Relaxed structures: Fm-3m Al(110) on P213 ZrOS(110)

4 cells of Al(110) on 1 of ZrOS(110), with [1-10] along [001]; the film is strained by +1.5% and +1.5% in the plane and −0.9% along its normal. The learned potential PET-MAD placed the film on the substrate, for up to three pairs of terminations. DFT then relaxed up to 6 Å on each side of the interface, with the rest of the substrate held and the rest of the film rigid, and the same atoms of each slab alone.

The interface (Al36O20S20Zr20), relaxed in r2SCAN+rVV10:
96
Lattice="5.708 0 0 0 8.0724 0 0 0 46.08" pbc="T T F"
S 5.125 6.307 6.903
S 0.274 2.587 7.396
O 2.346 5.165 7.675
Zr 4.727 0.52 7.922
O 3.213 1.991 8.215
Zr 3.85 4.045 8.234
Zr 1.07 5.971 8.946
O 0.639 8.054 8.944
Zr 1.822 1.511 9.649
O 5.167 4.804 9.611
S 3.314 7.425 9.7
S 2.386 4.021 10.344
S 5.21 2.026 10.951
O 2.308 1.268 11.665
Zr 4.704 4.633 11.658
S 0.479 6.715 11.66
Zr 3.876 0 12.234
O 3.394 6.054 12.425
O 0.54 4.036 12.916
Zr 1.022 2.018 13.107
O 5.168 0.764 13.68
S 3.327 3.367 13.68
Zr 1.832 5.482 13.68
S 2.381 0 14.348
S 5.235 6.054 15.029
Zr 4.686 0.572 15.698
S 0.473 2.687 15.698
O 2.314 5.291 15.698
Zr 3.876 4.036 16.27
O 3.394 2.018 16.461
O 0.54 0 16.952
Zr 1.022 6.054 17.143
Zr 1.832 1.446 17.716
O 5.168 4.8 17.716
S 3.327 7.404 17.716
S 2.381 4.036 18.384
S 5.235 2.018 19.065
O 2.314 1.254 19.734
Zr 4.686 4.609 19.734
S 0.473 6.723 19.734
Zr 3.876 0 20.306
O 3.394 6.054 20.498
O 0.54 4.036 20.988
Zr 1.018 2.016 21.176
Zr 1.852 5.451 21.735
O 5.167 0.745 21.754
S 3.343 3.346 21.75
S 2.362 8.064 22.438
S 5.252 6.018 23.093
O 2.364 5.234 23.726
Zr 4.66 0.529 23.773
S 0.485 2.665 23.774
Zr 3.983 4.066 24.424
O 3.494 2.028 24.564
Zr 1.093 6.029 25.13
O 0.408 8.016 25.116
Zr 1.836 1.362 25.627
S 3.23 7.358 25.824
O 5.229 4.912 25.958
S 2.301 3.936 26.331
Al 5.358 4.976 27.829
Al 5.577 1.153 28.15
Al 2.742 1.038 28.321
Al 2.622 5.035 28.303
Al 1.151 6.994 29.34
Al 4.105 7.033 29.438
Al 4.126 3.09 29.537
Al 1.212 3.092 29.592
Al 5.539 1.004 30.928
Al 2.671 1.014 31
Al 2.666 5.099 31.034
Al 5.512 5.099 30.968
Al 1.25 3.046 32.38
Al 4.109 3.038 32.382
Al 1.242 7.101 32.352
Al 4.117 7.1 32.366
Al 2.693 1.02 33.841
Al 5.547 1.02 33.841
Al 2.693 5.056 33.841
Al 5.547 5.056 33.841
Al 1.266 3.037 35.263
Al 4.12 3.037 35.263
Al 1.266 7.073 35.263
Al 4.12 7.073 35.263
Al 2.693 1.019 36.613
Al 5.547 1.019 36.613
Al 2.693 5.055 36.613
Al 5.547 5.055 36.613
Al 1.263 3.037 38.079
Al 4.117 3.037 38.079
Al 1.263 7.074 38.079
Al 4.117 7.074 38.079
Al 2.691 1.017 39.36
Al 5.545 1.017 39.36
Al 2.691 5.053 39.36
Al 5.545 5.053 39.36

The strained slab of Fm-3m Al(110) alone (Al36), relaxed in r2SCAN+rVV10:
36
Lattice="5.708 0 0 0 8.0724 0 0 0 25.6" pbc="T T F"
Al 2.775 0.823 7.139
Al 5.629 0.823 7.139
Al 2.775 4.859 7.139
Al 5.629 4.859 7.139
Al 1.348 2.841 8.419
Al 4.202 2.841 8.419
Al 1.348 6.877 8.419
Al 4.202 6.877 8.419
Al 2.774 0.823 9.91
Al 5.628 0.823 9.91
Al 2.774 4.859 9.91
Al 5.628 4.859 9.91
Al 1.347 2.841 11.302
Al 4.201 2.841 11.302
Al 1.347 6.878 11.302
Al 4.201 6.878 11.302
Al 2.774 0.824 12.793
Al 5.628 0.824 12.793
Al 2.774 4.86 12.793
Al 5.628 4.86 12.793
Al 1.347 2.84 14.215
Al 4.201 2.84 14.215
Al 1.347 6.876 14.215
Al 4.201 6.876 14.215
Al 2.774 0.823 15.566
Al 5.628 0.823 15.566
Al 2.774 4.859 15.566
Al 5.628 4.859 15.566
Al 1.344 2.841 17.032
Al 4.198 2.841 17.032
Al 1.344 6.877 17.032
Al 4.198 6.877 17.032
Al 2.772 0.821 18.313
Al 5.626 0.821 18.313
Al 2.772 4.857 18.313
Al 5.626 4.857 18.313
